Relaxed crystal structures

Cu2NiSnO4 (P2/m), relaxed in r2SCAN+U:
{"group": "P2/m", "cell": {"a": 5.347, "b": 3.16, "c": 6.05, "beta": 107.87}, "sites": [["Cu", "1a", 0, 0, 0], ["Cu", "1e", 0.5, 0.5, 0], ["Ni", "1f", 0, 0.5, 0.5], ["Sn", "1g", 0.5, 0, 0.5], ["O", "2m", 0.1095, 0, 0.3205], ["O", "2n", 0.3986, 0.5, 0.6822]]}
